Relaxed point defects in Cd3In3PAs2Se3 (P3m1)

Each is one defect in a periodic cell, named by the atoms that it adds and removes. Nearby atoms may have rearranged, and its site needn't be the most stable one. Unless it was free, the lattice is the bulk crystal's, which may come from another functional.

One interstitial P atom (As14Cd21In21P8Se21, charge +1), loosely relaxed in r2SCAN:
85
Lattice="8.5789 7.4295 0 10.7236 -3.7148 0 4.2894 0 -21.2147" pbc="T T T"
P 15.016 -3.696 -21.207
P 8.594 0.028 -21.208
P 15.009 3.739 -21.209
P 19.295 3.732 -21.198
In 8.58 2.537 -20.58
In 10.734 -1.211 -20.498
In 15.004 -1.196 -20.536
In 12.858 2.52 -20.528
In 17.153 2.512 -20.48
In 21.449 2.512 -20.497
In 15.028 6.227 -20.516
Se 14.971 -1.154 -17.869
Se 8.571 2.622 -17.927
Se 12.829 2.563 -17.865
Se 10.742 -1.207 -17.819
Se 21.441 2.531 -17.826
Se 17.124 2.55 -17.801
Se 15.032 6.243 -17.837
Cd 6.449 1.338 -17.066
Cd 10.659 1.307 -17.013
Cd 14.962 1.319 -16.872
Cd 12.869 5.029 -16.86
Cd 12.89 -2.436 -16.817
Cd 19.286 1.348 -16.802
Cd 17.168 5.045 -16.819
As 10.548 1.447 -14.366
As 6.44 1.575 -14.436
As 14.668 1.371 -14.256
As 12.964 -2.438 -14.192
As 17.261 4.712 -14.185
As 8.538 4.902 -14.19
As 12.975 5.152 -14.237
In 16.881 0.29 -13.42
In 10.861 3.905 -13.382
In 12.594 0.005 -13.312
In 4.476 0.178 -13.304
P 8.464 1.71 -13.275
In 19.502 3.614 -13.325
In 14.958 3.754 -13.294
In 8.625 -0.659 -12.719
Se 17.102 -0.012 -10.774
Se 4.368 -0.012 -10.677
Se 12.828 -0.041 -10.685
Se 19.366 3.621 -10.68
Se 10.754 3.68 -10.744
Se 15.005 3.655 -10.669
Se 8.657 -0.281 -10.18
Cd 8.559 2.408 -9.861
Cd 15.016 -1.244 -9.663
Cd 12.844 2.428 -9.651
Cd 17.181 2.424 -9.67
Cd 10.798 6.13 -9.657
Cd 6.325 -1.391 -9.487
Cd 10.945 -1.456 -9.447
As 8.582 2.463 -7.184
As 17.159 2.449 -7.062
As 4.294 2.451 -7.053
As 12.864 2.451 -7.045
As 10.747 6.167 -7.043
As 6.414 -1.281 -6.914
As 10.778 -1.298 -6.886
In 8.59 4.924 -6.254
In 8.593 -2.511 -6.172
In 10.702 1.244 -6.238
In 15.018 1.223 -6.219
In 6.47 1.255 -6.24
In 12.935 -2.518 -6.115
In 12.85 4.913 -6.139
Se 15.006 1.246 -3.573
Se 6.446 1.26 -3.585
Se 10.695 1.258 -3.584
Se 8.589 4.959 -3.599
Se 8.583 -2.493 -3.524
Se 2.181 1.231 -3.485
Se 12.857 4.938 -3.505
Cd 8.569 0.004 -2.566
Cd 12.845 0.039 -2.578
Cd 6.445 3.74 -2.589
Cd 4.343 -0.003 -2.536
Cd 10.697 3.714 -2.535
Cd 15.015 3.706 -2.529
Cd 19.314 3.701 -2.542
P 8.564 0.031 -0.02
P 12.849 0.039 -0.032
P 6.438 3.757 -0.047

One interstitial P atom (As14Cd21In21P8Se21, charge +3), relaxed in r2SCAN:
85
Lattice="8.5789 7.4295 0 10.7236 -3.7148 0 4.2894 0 -21.2147" pbc="T T T"
P 15.008 -3.709 -21.168
P 8.579 -0.002 -21.174
P 12.868 -0.001 -21.161
P 17.16 -0.002 -21.17
P 10.729 3.715 -21.165
P 15.015 3.714 -21.151
P 19.304 3.705 -21.17
In 10.728 -1.236 -20.454
In 8.583 2.483 -20.452
In 15.014 6.203 -20.452
In 15.019 -1.225 -20.442
In 12.874 2.486 -20.439
In 17.164 2.482 -20.441
In 21.454 2.486 -20.441
Se 10.73 -1.249 -17.808
Se 15.014 -1.236 -17.797
Se 8.571 2.466 -17.806
Se 12.868 2.483 -17.795
Se 17.16 2.474 -17.802
Se 21.452 2.476 -17.796
Se 15.006 6.194 -17.805
Cd 10.724 1.232 -16.851
Cd 12.877 -2.479 -16.825
Cd 6.428 1.234 -16.825
Cd 15.014 1.244 -16.834
Cd 19.305 1.231 -16.845
Cd 12.87 4.958 -16.819
Cd 17.155 4.955 -16.848
As 12.856 -2.465 -14.184
As 6.443 1.242 -14.179
As 10.724 1.237 -14.227
As 15.011 1.243 -14.209
As 19.302 1.235 -14.219
As 12.866 4.938 -14.176
As 17.152 4.958 -14.222
In 4.29 0.01 -13.477
In 8.601 0.006 -13.409
In 12.871 0.031 -13.404
In 17.158 0.026 -13.41
In 10.712 3.713 -13.407
In 15.033 3.723 -13.397
In 19.289 3.719 -13.426
Se 8.622 0.023 -10.724
Se 12.841 0.026 -10.719
Se 6.47 3.718 -10.723
Se 10.721 3.665 -10.722
Se 15.013 3.675 -10.707
Se 19.264 3.757 -10.739
Se 4.284 -0.018 -10.553
Cd 6.588 -1.309 -9.803
Cd 15.012 -1.093 -9.801
Cd 17.173 2.468 -9.772
Cd 10.559 6.106 -9.834
Cd 10.74 -1.229 -9.727
Cd 8.575 2.471 -9.724
Cd 12.867 2.487 -9.721
P 4.26 -0.076 -7.912
As 6.343 -1.168 -7.089
As 10.628 -1.175 -7.101
As 4.271 2.381 -7.105
As 12.886 2.399 -7.093
As 8.651 2.491 -7.092
As 17.231 2.458 -7.129
As 10.806 6.266 -7.124
In 15.065 1.308 -6.154
In 8.636 -2.558 -6.126
In 12.721 -2.352 -6.095
In 6.543 1.34 -6.073
In 10.738 1.253 -6.107
In 12.879 4.793 -6.069
In 8.523 4.888 -6.078
Se 15.034 1.202 -3.554
Se 8.529 -2.471 -3.54
Se 12.852 -2.481 -3.514
Se 6.437 1.241 -3.492
Se 10.73 1.23 -3.509
Se 12.865 4.943 -3.496
Se 8.619 4.981 -3.505
Cd 4.28 0.002 -2.477
Cd 8.59 0.003 -2.462
Cd 12.876 0.001 -2.472
Cd 6.46 3.725 -2.467
Cd 15.006 3.667 -2.469
Cd 19.27 3.754 -2.468
Cd 10.734 3.686 -2.445

One interstitial P atom (As14Cd21In21P8Se21, charge -1), loosely relaxed in r2SCAN:
85
Lattice="8.5789 7.4295 0 10.7236 -3.7148 0 4.2894 0 -21.2147" pbc="T T T"
P 8.634 -0.051 -21.2
P 10.804 3.639 -21.167
P 12.898 7.384 -21.203
P 17.258 -0.107 -21.029
In 10.782 -1.296 -20.506
In 12.952 2.419 -20.466
In 17.201 2.436 -20.527
In 21.479 2.43 -20.502
In 15.059 6.147 -20.505
In 15.051 -1.293 -20.449
In 8.692 2.397 -20.376
Se 10.726 -1.268 -17.833
Se 15.005 -1.266 -17.789
Se 12.875 2.456 -17.808
Se 17.147 2.468 -17.847
Se 21.433 2.462 -17.834
Se 15.004 6.176 -17.837
Se 8.617 2.438 -17.73
Cd 12.852 -2.5 -16.795
Cd 6.429 1.21 -16.8
Cd 10.763 1.186 -16.775
Cd 15.02 1.227 -16.822
Cd 19.283 1.243 -16.821
Cd 12.855 4.948 -16.827
Cd 17.149 4.941 -16.832
As 12.816 -2.46 -14.176
As 10.683 1.25 -14.167
As 6.385 1.254 -14.183
As 14.945 1.269 -14.213
As 19.246 1.265 -14.205
As 12.818 4.983 -14.208
As 17.114 4.973 -14.212
In 17.091 0.045 -13.383
In 10.675 3.754 -13.367
In 14.968 3.758 -13.362
In 4.243 0.033 -13.325
In 8.534 0.025 -13.34
In 12.829 0.028 -13.322
In 19.249 3.745 -13.329
Se 16.98 0.095 -10.753
Se 8.488 0.03 -10.698
Se 4.195 0.058 -10.678
Se 12.764 0.055 -10.683
Se 10.616 3.786 -10.729
Se 14.916 3.791 -10.724
Se 19.195 3.754 -10.684
Cd 8.409 2.56 -9.844
Cd 12.772 2.564 -9.699
Cd 10.625 6.248 -9.651
Cd 6.335 -1.181 -9.642
Cd 10.634 -1.203 -9.643
Cd 14.896 -1.177 -9.636
Cd 17.031 2.546 -9.642
As 8.297 2.626 -7.26
As 12.652 2.536 -7.108
As 6.294 -1.177 -7.035
As 14.857 -1.171 -7.025
As 10.577 -1.142 -7.035
As 16.91 2.528 -7.042
As 10.568 6.269 -7.042
In 10.387 1.404 -6.311
In 8.383 5.058 -6.263
In 8.457 -2.417 -6.219
In 12.723 -2.377 -6.184
In 6.301 1.322 -6.212
In 12.72 5.005 -6.213
In 14.744 1.289 -6.088
P 10.087 1.605 -3.83
Se 12.353 1.432 -3.74
Se 8.482 -2.496 -3.562
Se 6.466 1.181 -3.564
Se 12.852 4.967 -3.56
Se 8.572 5.129 -3.617
Se 2.164 1.128 -3.535
Se 15.43 1.124 -3.518
Cd 8.717 -0.053 -2.569
Cd 14.927 3.565 -2.6
Cd 10.629 3.759 -2.592
Cd 4.346 -0.041 -2.547
Cd 6.763 3.574 -2.486
Cd 19.218 3.802 -2.532
Cd 13.378 -0.336 -2.27
P 8.634 -0.061 -0.003
P 10.765 3.669 -0.036
P 15.045 3.653 -0.037

One interstitial P atom (As14Cd21In21P8Se21, charge -3), loosely relaxed in r2SCAN:
85
Lattice="8.5789 7.4295 0 10.7236 -3.7148 0 4.2894 0 -21.2147" pbc="T T T"
P 8.594 -0.012 -21.207
P 19.312 3.713 -21.189
In 14.983 -1.208 -20.557
In 15.02 6.149 -20.551
In 8.623 2.506 -20.535
In 10.732 -1.233 -20.422
In 12.882 2.492 -20.421
In 17.173 2.477 -20.434
In 21.463 2.493 -20.424
Se 14.888 -1.186 -17.954
Se 8.655 2.515 -17.93
Se 15.013 6.044 -17.946
Se 10.735 -1.252 -17.777
Se 12.871 2.467 -17.771
Se 17.167 2.478 -17.789
Se 21.439 2.461 -17.779
Cd 6.39 1.208 -17.357
Cd 12.888 -2.499 -16.675
Cd 10.696 1.228 -16.703
Cd 15.042 1.211 -16.707
Cd 19.282 1.2 -16.687
Cd 12.871 4.961 -16.697
Cd 17.16 4.967 -16.685
As 6.444 1.249 -14.862
As 12.964 -2.51 -14.072
As 15.083 1.157 -14.104
As 19.245 1.207 -14.082
As 10.635 1.255 -14.099
As 17.178 5.047 -14.081
As 12.934 5.058 -14.094
In 12.834 0.029 -13.35
In 15.059 3.685 -13.341
In 19.33 3.735 -13.271
In 10.774 3.786 -13.337
In 17.19 -0.295 -13.195
In 4.604 0.197 -13.202
In 8.332 0.18 -13.207
P 6.525 1.259 -11.662
Se 13.165 0.03 -10.701
Se 10.615 3.504 -10.689
Se 14.875 3.979 -10.693
Se 19.319 3.719 -10.616
Se 9.092 -0.306 -10.477
Se 3.855 -0.177 -10.486
Se 17.199 0.556 -10.489
Cd 15.362 -1.333 -9.877
Cd 6.452 -0.855 -9.909
Cd 8.322 2.262 -9.89
Cd 12.881 2.489 -9.749
Cd 17.009 2.943 -9.575
Cd 10.465 5.884 -9.574
Cd 11.237 -1.337 -9.547
As 6.46 -1.191 -7.176
As 4.325 2.469 -7.16
As 8.559 2.475 -7.18
As 12.879 2.489 -7.098
As 17.145 2.566 -6.972
As 10.697 6.155 -6.964
As 10.822 -1.258 -6.948
In 15.021 1.23 -6.281
In 10.714 1.277 -6.306
In 12.928 4.987 -6.286
In 12.97 -2.483 -6.179
In 8.584 -2.376 -6.202
In 6.45 1.263 -6.248
In 8.539 4.93 -6.235
Se 10.725 1.233 -3.609
Se 15.015 1.244 -3.579
Se 6.419 1.261 -3.573
Se 8.581 4.94 -3.555
Se 12.899 4.935 -3.584
Se 8.574 -2.432 -3.52
Se 2.19 1.22 -3.5
Cd 12.873 0.017 -2.566
Cd 8.569 0.061 -2.558
Cd 6.437 3.735 -2.553
Cd 10.744 3.689 -2.589
Cd 19.297 3.713 -2.57
Cd 4.332 -0.042 -2.527
Cd 15.026 3.709 -2.524
P 8.54 0.031 -0.025
P 12.873 0.004 -0.022
P 6.474 3.74 -0.018
P 10.739 3.663 -0.046
P 8.578 7.424 -0.021

One interstitial P atom (As14Cd21In21P8Se21, charge +2, atomic moments summing to 0.5 μB), loosely relaxed in r2SCAN:
85
Lattice="8.5789 7.4295 0 10.7236 -3.7148 0 4.2894 0 -21.2147" pbc="T T T"
P 15.009 -3.705 -21.162
P 8.571 0.007 -21.193
P 12.869 0.005 -21.176
P 17.163 0.005 -21.181
P 10.727 3.722 -21.17
P 15.018 3.716 -21.154
P 19.298 3.716 -21.172
In 10.722 -1.222 -20.467
In 15.02 -1.216 -20.451
In 8.586 2.491 -20.454
In 15.016 6.207 -20.451
In 12.873 2.488 -20.446
In 17.165 2.485 -20.433
In 21.448 2.492 -20.443
Se 10.711 -1.232 -17.824
Se 15.016 -1.226 -17.811
Se 8.591 2.482 -17.815
Se 12.873 2.472 -17.806
Se 17.162 2.478 -17.794
Se 21.447 2.481 -17.803
Se 15.011 6.198 -17.812
Cd 12.862 -2.461 -16.848
Cd 10.73 1.238 -16.822
Cd 15.017 1.245 -16.807
Cd 19.307 1.238 -16.813
Cd 6.444 1.251 -16.846
Cd 12.87 4.949 -16.833
Cd 17.154 4.96 -16.822
As 12.864 -2.456 -14.228
As 10.733 1.245 -14.202
As 15.016 1.247 -14.186
As 19.307 1.246 -14.192
As 6.451 1.259 -14.226
As 12.876 4.955 -14.211
As 17.156 4.966 -14.201
In 4.301 0.03 -13.465
In 8.59 0.026 -13.399
In 12.877 0.018 -13.379
In 17.166 0.02 -13.381
In 10.735 3.733 -13.397
In 15.023 3.734 -13.382
In 19.311 3.742 -13.411
Se 4.295 0.013 -10.791
Se 8.587 0.037 -10.717
Se 12.86 0.004 -10.698
Se 17.152 0.003 -10.698
Se 10.726 3.7 -10.712
Se 15.026 3.704 -10.692
Se 19.292 3.75 -10.728
Cd 10.697 6.186 -9.858
Cd 6.467 -1.236 -9.825
Cd 15.005 -1.227 -9.753
Cd 17.188 2.478 -9.754
Cd 10.714 -1.218 -9.744
Cd 8.57 2.502 -9.731
Cd 12.872 2.487 -9.749
P 4.263 -0.352 -7.63
As 6.429 -1.225 -7.078
As 10.599 -1.178 -7.106
As 4.264 2.412 -7.084
As 12.904 2.37 -7.112
As 17.247 2.439 -7.104
As 8.629 2.464 -7.09
As 10.68 6.23 -7.12
In 15.079 1.222 -6.193
In 12.725 -2.348 -6.146
In 10.734 1.249 -6.136
In 6.503 1.318 -6.103
In 12.858 4.722 -6.067
In 17.239 4.826 -6.089
In 8.521 4.843 -6.048
Se 15.029 1.235 -3.563
Se 8.544 -2.466 -3.505
Se 12.841 -2.461 -3.539
Se 10.739 1.239 -3.525
Se 6.437 1.252 -3.506
Se 8.604 4.972 -3.472
Se 12.86 4.968 -3.505
Cd 4.268 0.04 -2.501
Cd 8.592 0.029 -2.479
Cd 12.894 0.015 -2.487
Cd 6.426 3.733 -2.471
Cd 10.736 3.687 -2.452
Cd 15.001 3.679 -2.473
Cd 19.293 3.757 -2.463

One interstitial P atom (As14Cd21In21P8Se21, charge -2, atomic moments summing to 0.6 μB), loosely relaxed in r2SCAN:
85
Lattice="8.5789 7.4295 0 10.7236 -3.7148 0 4.2894 0 -21.2147" pbc="T T T"
P 8.598 -0.008 -21.198
P 17.166 0.004 -21.212
P 19.316 3.716 -21.165
In 14.977 -1.203 -20.555
In 8.638 2.513 -20.56
In 15.025 6.146 -20.557
In 10.735 -1.228 -20.42
In 12.888 2.496 -20.442
In 17.179 2.477 -20.431
In 21.47 2.495 -20.429
Se 14.907 -1.185 -17.944
Se 8.722 2.557 -17.944
Se 15.03 6.054 -17.942
Se 10.75 -1.242 -17.771
Se 12.898 2.486 -17.794
Se 17.169 2.47 -17.786
Se 10.74 6.188 -17.779
Cd 6.474 1.244 -17.571
Cd 12.899 -2.494 -16.688
Cd 10.751 1.241 -16.737
Cd 15.035 1.221 -16.725
Cd 19.305 1.245 -16.708
Cd 12.884 4.965 -16.712
Cd 17.178 4.957 -16.724
As 6.374 1.236 -15.042
As 12.935 -2.521 -14.079
As 15.037 1.166 -14.117
As 19.252 1.212 -14.103
As 10.663 1.266 -14.133
As 12.923 5.011 -14.106
As 17.173 5.003 -14.118
In 8.353 0.154 -13.473
In 17.164 -0.273 -13.393
In 4.563 0.148 -13.36
In 12.822 0.002 -13.322
In 15.055 3.683 -13.315
In 19.315 3.723 -13.254
In 10.752 3.779 -13.313
P 6.541 1.236 -12.081
Se 12.977 0.008 -10.663
Se 10.653 3.648 -10.66
Se 14.959 3.845 -10.661
Se 19.301 3.714 -10.599
Se 8.901 -0.17 -10.499
Se 4.058 -0.1 -10.491
Se 17.14 0.321 -10.506
Cd 6.478 -1.021 -9.805
Cd 8.41 2.369 -9.835
Cd 15.155 -1.276 -9.741
Cd 12.862 2.495 -9.721
Cd 10.974 -1.301 -9.485
Cd 17.077 2.705 -9.519
Cd 10.598 6.068 -9.531
As 6.462 -1.212 -7.109
As 4.306 2.48 -7.066
As 8.576 2.482 -7.135
As 12.878 2.489 -7.074
As 10.804 -1.256 -6.889
As 17.156 2.545 -6.916
As 10.706 6.167 -6.922
In 10.722 1.281 -6.257
In 8.585 -2.394 -6.151
In 15.015 1.247 -6.22
In 6.46 1.262 -6.24
In 8.557 4.928 -6.188
In 12.922 4.977 -6.241
In 12.953 -2.484 -6.119
Se 10.726 1.238 -3.578
Se 6.426 1.263 -3.569
Se 12.906 4.939 -3.557
Se 8.575 -2.442 -3.486
Se 2.188 1.228 -3.46
Se 15.011 1.251 -3.54
Se 8.6 4.948 -3.526
Cd 8.565 0.058 -2.551
Cd 6.448 3.736 -2.56
Cd 10.758 3.694 -2.57
Cd 4.344 -0.033 -2.518
Cd 12.868 0.025 -2.538
Cd 15.026 3.714 -2.495
Cd 19.301 3.715 -2.543
P 0.006 -0.002 0
P 8.541 0.032 -0.02
P 6.484 3.747 -0.027
P 10.749 3.665 -0.035

One interstitial As atom (As15Cd21In21P7Se21, charge +1), loosely relaxed in r2SCAN:
85
Lattice="8.5789 7.4295 0 10.7236 -3.7148 0 4.2894 0 -21.2147" pbc="T T T"
P 15.014 -3.694 -21.209
P 8.591 0.03 -21.205
P 19.296 3.736 -21.199
In 8.58 2.538 -20.573
In 10.732 -1.207 -20.499
In 15 -1.191 -20.546
In 12.857 2.525 -20.535
In 17.153 2.513 -20.486
In 21.448 2.515 -20.498
In 15.026 6.228 -20.516
Se 14.96 -1.143 -17.882
Se 8.574 2.621 -17.92
Se 12.835 2.573 -17.874
Se 10.737 -1.201 -17.822
Se 21.439 2.536 -17.827
Se 17.13 2.551 -17.809
Se 15.034 6.247 -17.839
Cd 6.437 1.345 -17.086
Cd 10.673 1.313 -17.012
Cd 14.967 1.328 -16.881
Cd 12.869 5.035 -16.864
Cd 12.886 -2.429 -16.824
Cd 19.288 1.349 -16.798
Cd 17.167 5.045 -16.821
As 6.338 1.627 -14.468
As 10.611 1.445 -14.371
As 14.656 1.393 -14.266
As 12.936 -2.427 -14.198
As 17.256 4.664 -14.195
As 8.551 4.899 -14.187
As 12.983 5.185 -14.241
In 16.867 0.337 -13.427
In 10.893 3.905 -13.393
In 12.614 0.009 -13.301
In 4.442 0.208 -13.302
In 19.504 3.608 -13.319
In 14.939 3.764 -13.287
As 8.434 1.739 -13.216
In 8.613 -0.717 -12.727
Se 17.112 -0.018 -10.778
Se 4.37 -0.013 -10.677
Se 12.838 -0.045 -10.678
Se 19.37 3.616 -10.677
Se 10.753 3.675 -10.749
Se 15.006 3.652 -10.665
Se 8.674 -0.301 -10.174
Cd 8.569 2.392 -9.827
Cd 15.026 -1.245 -9.661
Cd 17.185 2.415 -9.671
Cd 10.803 6.124 -9.658
Cd 12.842 2.427 -9.65
Cd 6.335 -1.388 -9.488
Cd 10.956 -1.464 -9.44
As 8.585 2.454 -7.165
As 4.297 2.445 -7.053
As 17.16 2.442 -7.064
As 12.867 2.443 -7.045
As 10.751 6.159 -7.043
As 6.416 -1.289 -6.914
As 10.784 -1.307 -6.88
In 8.592 4.922 -6.251
In 8.595 -2.519 -6.174
In 6.469 1.245 -6.236
In 10.71 1.233 -6.233
In 15.02 1.217 -6.219
In 12.941 -2.527 -6.112
In 12.853 4.905 -6.139
Se 15.007 1.244 -3.574
Se 6.444 1.258 -3.584
Se 10.698 1.253 -3.58
Se 8.587 4.956 -3.598
Se 8.583 -2.497 -3.526
Se 2.182 1.227 -3.484
Se 12.858 4.936 -3.505
Cd 8.567 0.002 -2.57
Cd 12.849 0.034 -2.578
Cd 6.443 3.737 -2.587
Cd 4.342 -0.007 -2.532
Cd 10.698 3.711 -2.538
Cd 15.016 3.704 -2.53
Cd 19.314 3.699 -2.543
P 8.56 0.035 -0.025
P 12.85 0.04 -0.032
P 10.72 3.741 0.002
P 6.435 3.759 -0.046

One interstitial As atom (As15Cd21In21P7Se21, charge +3), relaxed in r2SCAN:
85
Lattice="8.5789 7.4295 0 10.7236 -3.7148 0 4.2894 0 -21.2147" pbc="T T T"
P 4.296 0.008 -21.169
P 8.587 0.003 -21.174
P 12.876 0.004 -21.166
P 17.169 0.004 -21.173
P 10.737 3.718 -21.169
P 15.025 3.717 -21.154
P 19.314 3.711 -21.169
In 10.736 -1.23 -20.458
In 8.593 2.489 -20.457
In 15.024 6.207 -20.454
In 15.027 -1.22 -20.449
In 12.884 2.489 -20.445
In 17.174 2.487 -20.443
In 21.463 2.489 -20.447
Se 10.728 -1.244 -17.814
Se 15.018 -1.235 -17.804
Se 8.581 2.472 -17.813
Se 12.874 2.478 -17.803
Se 17.167 2.475 -17.804
Se 21.459 2.477 -17.804
Se 15.012 6.194 -17.809
Cd 10.728 1.236 -16.854
Cd 12.875 -2.475 -16.842
Cd 6.437 1.238 -16.842
Cd 15.021 1.243 -16.841
Cd 19.313 1.235 -16.848
Cd 12.876 4.951 -16.833
Cd 17.158 4.955 -16.85
As 12.853 -2.459 -14.202
As 6.453 1.249 -14.2
As 10.726 1.242 -14.229
As 15.013 1.246 -14.215
As 19.304 1.238 -14.221
As 12.868 4.933 -14.193
As 17.155 4.959 -14.223
In 4.293 0.013 -13.533
In 8.603 0.007 -13.414
In 12.874 0.034 -13.412
In 17.16 0.029 -13.415
In 10.714 3.718 -13.409
In 15.035 3.726 -13.402
In 19.294 3.721 -13.426
Se 8.621 0.03 -10.727
Se 12.834 0.03 -10.726
Se 6.472 3.723 -10.726
Se 10.726 3.677 -10.723
Se 15.015 3.672 -10.711
Se 19.269 3.759 -10.739
Se 4.291 -0.011 -10.647
Cd 6.592 -1.313 -9.814
Cd 15.007 -1.087 -9.817
Cd 17.177 2.472 -9.767
Cd 10.572 6.117 -9.824
Cd 10.734 -1.227 -9.728
Cd 8.58 2.48 -9.729
Cd 12.864 2.488 -9.72
As 4.293 -0.056 -7.956
As 6.424 -1.203 -7.066
As 10.669 -1.169 -7.101
As 12.891 2.421 -7.093
As 4.296 2.457 -7.092
As 8.666 2.485 -7.099
As 17.247 2.469 -7.124
As 10.754 6.24 -7.091
In 8.699 -2.557 -6.11
In 12.759 -2.348 -6.097
In 6.561 1.339 -6.082
In 10.757 1.258 -6.105
In 15.074 1.363 -6.145
In 12.889 4.817 -6.072
In 8.521 4.873 -6.075
Se 15.043 1.213 -3.551
Se 8.549 -2.465 -3.53
Se 2.147 1.242 -3.515
Se 6.444 1.249 -3.501
Se 10.741 1.238 -3.509
Se 8.627 4.982 -3.504
Se 12.882 4.953 -3.496
Cd 4.295 0.008 -2.475
Cd 8.596 0.017 -2.467
Cd 12.886 0.007 -2.473
Cd 6.47 3.729 -2.469
Cd 15.017 3.674 -2.467
Cd 19.29 3.758 -2.468
Cd 10.75 3.696 -2.449

One interstitial As atom (As15Cd21In21P7Se21, charge -1), relaxed in r2SCAN:
85
Lattice="8.5789 7.4295 0 10.7236 -3.7148 0 4.2894 0 -21.2147" pbc="T T T"
P 12.881 -0.072 -21.168
P 8.603 -0.04 -21.204
P 10.775 3.645 -21.201
P 15.03 3.683 -21.211
P 12.868 7.389 -21.21
P 17.223 -0.112 -21.062
In 10.734 -1.308 -20.492
In 12.913 2.425 -20.477
In 17.175 2.423 -20.538
In 21.451 2.428 -20.517
In 15.028 6.166 -20.495
In 15.028 -1.295 -20.442
In 8.661 2.411 -20.396
Se 17.136 2.443 -17.853
Se 10.692 -1.292 -17.822
Se 14.994 -1.282 -17.786
Se 12.856 2.444 -17.816
Se 21.418 2.449 -17.847
Se 14.986 6.169 -17.831
Se 8.606 2.428 -17.748
Cd 12.835 -2.516 -16.81
Cd 6.426 1.202 -16.804
Cd 10.746 1.171 -16.786
Cd 15.003 1.214 -16.833
Cd 19.275 1.224 -16.828
Cd 12.835 4.932 -16.834
Cd 17.118 4.909 -16.829
As 12.815 -2.495 -14.191
As 6.386 1.221 -14.192
As 10.68 1.215 -14.178
As 14.941 1.234 -14.223
As 19.253 1.228 -14.212
As 12.818 4.946 -14.215
As 17.105 4.933 -14.212
In 8.533 -0.014 -13.354
In 17.091 0.013 -13.402
In 10.68 3.715 -13.366
In 14.962 3.715 -13.359
In 19.249 3.71 -13.35
In 4.243 -0.002 -13.345
In 12.825 -0.009 -13.334
Se 16.997 0.048 -10.772
Se 4.222 0.005 -10.7
Se 8.507 -0.011 -10.715
Se 12.781 0.008 -10.695
Se 10.655 3.718 -10.729
Se 14.926 3.728 -10.72
Se 19.224 3.704 -10.707
Cd 8.425 2.524 -9.857
Cd 10.647 -1.254 -9.674
Cd 6.365 -1.238 -9.671
Cd 14.916 -1.233 -9.667
Cd 17.063 2.497 -9.674
Cd 10.656 6.187 -9.688
Cd 12.799 2.491 -9.648
As 8.38 2.565 -7.277
As 6.345 -1.218 -7.065
As 10.63 -1.209 -7.065
As 14.915 -1.211 -7.058
As 17.015 2.498 -7.073
As 10.632 6.214 -7.079
As 12.728 2.473 -7.049
In 10.467 1.315 -6.298
In 8.464 4.994 -6.271
In 8.5 -2.448 -6.225
In 12.783 -2.437 -6.231
In 6.358 1.284 -6.242
In 12.779 4.973 -6.221
In 14.886 1.258 -6.138
As 9.885 1.659 -3.807
Se 8.433 -2.535 -3.574
Se 2.109 1.171 -3.573
Se 6.449 1.212 -3.585
Se 12.288 1.652 -3.56
Se 12.878 5.097 -3.577
Se 8.614 5.161 -3.626
Se 15.391 1.101 -3.542
Cd 14.851 3.548 -2.613
Cd 8.629 -0.139 -2.496
Cd 4.311 0.078 -2.546
Cd 6.777 3.617 -2.527
Cd 19.183 3.821 -2.539
Cd 10.715 3.867 -2.535
Cd 13.295 -0.301 -2.328
P 15.012 3.648 -0.051

One interstitial As atom (As15Cd21In21P7Se21, charge -3), loosely relaxed in r2SCAN:
85
Lattice="8.5789 7.4295 0 10.7236 -3.7148 0 4.2894 0 -21.2147" pbc="T T T"
P 8.584 -0.01 -21.202
P 19.303 3.716 -21.187
In 14.972 -1.206 -20.551
In 8.616 2.507 -20.535
In 15.012 6.152 -20.542
In 10.723 -1.23 -20.419
In 12.873 2.493 -20.422
In 17.165 2.479 -20.435
In 21.454 2.497 -20.426
Se 14.882 -1.173 -17.949
Se 8.667 2.536 -17.931
Se 15.005 6.075 -17.938
Se 10.728 -1.243 -17.775
Se 12.866 2.482 -17.774
Se 17.162 2.486 -17.792
Se 21.435 2.477 -17.781
Cd 6.405 1.25 -17.351
Cd 12.886 -2.485 -16.677
Cd 10.698 1.238 -16.705
Cd 15.031 1.228 -16.714
Cd 19.283 1.222 -16.692
Cd 12.868 4.978 -16.703
Cd 17.148 4.978 -16.701
As 6.419 1.235 -14.858
As 12.929 -2.516 -14.074
As 10.626 1.237 -14.102
As 15.062 1.159 -14.112
As 19.229 1.198 -14.088
As 12.9 5.038 -14.1
As 17.157 5.015 -14.097
In 12.826 0.02 -13.347
In 15.029 3.684 -13.341
In 19.305 3.717 -13.266
In 10.745 3.765 -13.334
In 17.167 -0.288 -13.213
In 8.338 0.131 -13.23
In 4.544 0.164 -13.218
As 6.497 1.195 -11.628
Se 13.161 0.029 -10.702
Se 10.597 3.497 -10.686
Se 14.843 3.95 -10.692
Se 19.266 3.706 -10.617
Se 9.086 -0.35 -10.454
Se 3.789 -0.19 -10.458
Se 17.194 0.513 -10.485
Cd 6.4 -0.918 -9.852
Cd 15.318 -1.349 -9.825
Cd 8.364 2.215 -9.843
Cd 12.848 2.475 -9.731
Cd 11.248 -1.354 -9.554
Cd 16.966 2.894 -9.58
Cd 10.399 5.874 -9.564
As 6.439 -1.216 -7.147
As 4.304 2.452 -7.126
As 8.549 2.453 -7.148
As 12.857 2.467 -7.084
As 10.808 -1.283 -6.952
As 17.128 2.539 -6.973
As 10.672 6.134 -6.953
In 10.701 1.244 -6.284
In 15.004 1.218 -6.264
In 12.899 4.964 -6.274
In 12.945 -2.507 -6.161
In 8.574 -2.405 -6.205
In 6.435 1.242 -6.238
In 8.521 4.913 -6.216
Se 10.713 1.224 -3.593
Se 15 1.24 -3.567
Se 6.408 1.254 -3.564
Se 12.884 4.928 -3.575
Se 8.564 -2.442 -3.52
Se 2.178 1.212 -3.486
Se 8.567 4.936 -3.541
Cd 8.554 0.048 -2.553
Cd 12.861 0.01 -2.555
Cd 10.731 3.684 -2.579
Cd 19.284 3.71 -2.559
Cd 4.324 -0.048 -2.521
Cd 6.423 3.728 -2.547
Cd 15.017 3.709 -2.522
P 8.53 0.032 -0.022
P 12.865 0.004 -0.013
P 6.466 3.743 -0.014
P 10.73 3.667 -0.038
P 19.295 3.712 -0.013
